Orthorhombic Cu2Al4AsPSe4 from first principles

This crystal was modelled from CuAl2AsSe2 (I-4m2; itself a constructed crystal) by replacing 50% of the As by P in an ordered pattern.

r2SCAN: meta-GGA DFT (VASP), gave the structure
HSE06: hybrid DFT (VASP), at the r2SCAN geometry
PBEsol: plane-wave DFT (GPAW), relaxed for itself

Computing times, on virtual CPUs of a shared Intel Xeon server
Method | k-points | One run
r2SCAN (VASP) | 5×5×5 | not given
r2SCAN (GPAW) | 5×5×5 | 12 min on 8 CPUs
PBEsol (GPAW) | 5×5×5 | 5 min on 2 CPUs
rSCAN (GPAW) | 5×5×5 | 6.2 min on 4 CPUs
DSH (VASP) | 3×3×3 | not given
HSE06 (VASP) | 3×3×3 | not given
One run is the wall time to compute the 12-atom cell from scratch, at fixed geometry with those k-points, plus any analysis of its bands, orbitals and charges, which differs between methods. One run of DSH (VASP) leaves out the run for its permittivity. Semilocal runs correct the energies, forces and stresses of HSE06 (VASP) for a coarse k-mesh, and a single run's time leaves them out.

The formation energy's elemental references include orthorhombic P. The HSE06 k-mesh is coarse, which can put its gap about 0.05 eV off.

The crystal is orthorhombic (C222). Its primitive cell in extended XYZ format, in Å:
12
Lattice="-3.924 3.924 0 -3.9229 -3.9229 0 -1.9615 -1.9615 8.4202" pbc="T T T"
Al -7.809 0 5.598
Al -3.962 0.001 5.598
Al -5.886 -1.923 2.822
Al -5.885 1.924 2.822
Cu -0.005 0.005 0
Cu -3.919 -0.004 0
P -5.885 0.001 4.21
As -1.962 0 4.21
Se -3.924 1.962 1.397
Se -3.923 -1.961 1.404
Se -7.847 -1.961 7.023
Se -3.923 -1.961 7.016

Band gap (eV): r2SCAN gives 1.23, HSE06 gives 1.95, PBEsol gives 0.78
Formation energy (eV/atom): r2SCAN gives −0.726, PBEsol gives −0.558
Volume per atom (Å³): r2SCAN gives 21.60, PBEsol gives 21.51
Bulk modulus (GPa): r2SCAN gives 76, PBEsol gives 75
Harmonic-mean electron mass (m_e): r2SCAN gives 0.273, HSE06 gives 0.259, PBEsol gives 0.176

In r2SCAN the gap is direct in this ordered cell; the valence edge is mainly Cu d and Se p; the conduction edge is mainly Se s, Al s and Al p.

At 0 K, PBEsol finds no imaginary vibration at the zone centre.